Relaxed structures: R3m MoS2(0001) on Pn-3m SiC2N4(111)

9 cells of MoS2(0001) on 1 of SiC2N4(111), with [11-20] along [10-1]; the film is strained by −1.5% and −1.5% in the plane and +1.1% along its normal. The learned potential PET-MAD placed the film on the substrate, for up to three pairs of terminations. DFT then relaxed up to 6 Å on each side of the interface, with the rest of the substrate held and the rest of the film rigid, and the same atoms of each slab alone.

The slab of Pn-3m SiC2N4(111) alone (20 C, 40 N and 10 Si atoms), relaxed in r2SCAN+rVV10:
70
Lattice="9.3895 0 0 -4.6948 8.1316 0 0 0 30.24" pbc="T T F"
N 8.793 0.703 6.965
C 9.077 0.356 8.06
N -1.151 3.871 8.201
N 6.001 3.001 8.282
C 7.084 3.463 8.265
N 1.425 5.08 8.416
Si -0.212 5.194 8.437
N -0.926 6.671 8.438
N 3.278 3.529 8.483
C 2.34 4.25 8.463
C -0.659 7.87 8.538
N 4.189 0.91 8.594
Si 4.546 2.525 9.033
N -4.589 8.114 9.2
N 4.724 2.707 10.65
Si 0.005 -0.001 10.833
N -0.004 1.574 11.47
N -3.327 7.349 11.476
N 3.327 7.348 11.465
C 0 2.711 11.848
C 4.695 2.711 11.848
C -2.347 6.776 11.848
C 2.347 6.776 11.848
N 0 3.844 12.248
N -1.366 6.21 12.248
N 1.366 6.21 12.248
Si 0 5.421 12.806
N 4.695 2.711 13.05
N 0 5.421 14.479
Si 4.695 2.711 14.723
N 3.329 1.922 15.28
N 6.061 1.922 15.28
N 4.695 4.288 15.28
C 2.347 1.355 15.681
C 7.042 1.355 15.681
C 0 5.421 15.681
C 4.695 5.421 15.681
N 1.366 0.789 16.082
N 8.024 0.789 16.082
N 4.695 6.554 16.082
Si 0 0 16.639
N 0 5.421 16.883
N 0 0 18.312
Si 0 5.421 18.556
N -1.366 4.632 19.114
N 1.366 4.632 19.114
N 0 6.998 19.114
C 0 0 19.514
C 4.695 0 19.514
C -2.347 4.066 19.514
C 2.347 4.066 19.514
N 4.735 1.171 19.759
N 3.357 3.523 19.864
N 6.079 3.536 19.997
Si 4.693 2.69 20.528
N 0.051 0.019 20.718
N 4.62 2.516 22.179
Si 4.477 8.112 22.346
N 0.696 6.637 22.502
C 3.796 1.615 22.595
C 1.814 7.122 22.565
Si -0.34 5.408 22.663
N 2.869 7.654 22.657
N 0.273 3.903 22.78
N -1.935 5.628 22.834
C 0.078 2.698 22.881
C -2.902 6.369 22.936
N 3.051 0.781 22.983
N -0.056 1.527 23.025
N -3.939 6.939 23.083

The strained slab of R3m MoS2(0001) alone (36 Mo and 72 S atoms), relaxed in r2SCAN+rVV10:
108
Lattice="9.3895 0 0 -4.6948 8.1316 0 0 0 35.84" pbc="T T F"
S 1.289 2.511 7.047
S 4.419 2.511 7.047
S 7.548 2.511 7.046
S -0.276 5.222 7.047
S 2.854 5.222 7.047
S 5.984 5.221 7.047
S -1.841 7.932 7.047
S 1.289 7.931 7.047
S 4.419 7.932 7.046
Mo -0.277 1.606 8.613
Mo 2.853 1.606 8.613
Mo 5.983 1.606 8.613
Mo -1.842 4.317 8.613
Mo 1.288 4.317 8.613
Mo 4.418 4.317 8.613
Mo -3.407 7.027 8.613
Mo -0.277 7.027 8.614
Mo 2.854 7.027 8.613
S 1.289 2.511 10.179
S 4.419 2.511 10.179
S 7.549 2.512 10.179
S -0.276 5.222 10.18
S 2.854 5.222 10.179
S 5.984 5.222 10.18
S -1.842 7.933 10.18
S 1.289 7.932 10.18
S 4.418 7.932 10.18
S 1.289 0.711 13.22
S 4.418 0.711 13.22
S 7.548 0.711 13.22
S -0.276 3.422 13.22
S 2.853 3.422 13.22
S 5.983 3.422 13.22
S -1.841 6.132 13.22
S 1.289 6.132 13.22
S 4.418 6.132 13.22
Mo 1.288 2.518 14.788
Mo 4.418 2.518 14.788
Mo 7.548 2.518 14.788
Mo -0.276 5.229 14.788
Mo 2.853 5.229 14.788
Mo 5.983 5.229 14.788
Mo -1.841 7.939 14.788
Mo 1.288 7.939 14.788
Mo 4.418 7.939 14.788
S 1.289 0.712 16.355
S 4.418 0.712 16.355
S 7.548 0.712 16.355
S -0.276 3.422 16.355
S 2.854 3.422 16.355
S 5.983 3.422 16.355
S -1.841 6.133 16.355
S 1.289 6.133 16.355
S 4.418 6.133 16.355
S -0.276 1.615 19.49
S 2.853 1.615 19.49
S 5.983 1.615 19.49
S -1.841 4.325 19.49
S 1.289 4.325 19.49
S 4.418 4.325 19.49
S -3.406 7.036 19.49
S -0.276 7.036 19.49
S 2.853 7.036 19.49
Mo 1.288 0.711 21.058
Mo 4.418 0.711 21.058
Mo 7.548 0.711 21.058
Mo -0.276 3.422 21.058
Mo 2.853 3.422 21.058
Mo 5.983 3.422 21.058
Mo -1.841 6.132 21.058
Mo 1.288 6.132 21.058
Mo 4.418 6.132 21.058
S -0.276 1.615 22.625
S 2.854 1.615 22.625
S 5.983 1.615 22.625
S -1.841 4.326 22.625
S 1.289 4.326 22.625
S 4.418 4.326 22.625
S -3.406 7.036 22.625
S -0.276 7.036 22.625
S 2.854 7.036 22.625
S 1.285 2.53 25.66
S 4.414 2.53 25.66
S 7.544 2.53 25.66
S -0.28 5.24 25.66
S 2.849 5.24 25.66
S 5.979 5.24 25.66
S -1.845 7.951 25.66
S 1.285 7.951 25.66
S 4.414 7.951 25.66
Mo -0.281 1.624 27.226
Mo 2.849 1.624 27.226
Mo 5.979 1.624 27.226
Mo -1.846 4.335 27.226
Mo 1.284 4.335 27.226
Mo 4.414 4.335 27.226
Mo -3.411 7.045 27.226
Mo -0.281 7.045 27.226
Mo 2.849 7.045 27.226
S 1.284 2.529 28.794
S 4.414 2.529 28.794
S 7.544 2.529 28.794
S -0.28 5.239 28.794
S 2.849 5.239 28.794
S 5.979 5.239 28.794
S -1.845 7.95 28.794
S 1.284 7.95 28.794
S 4.414 7.95 28.794
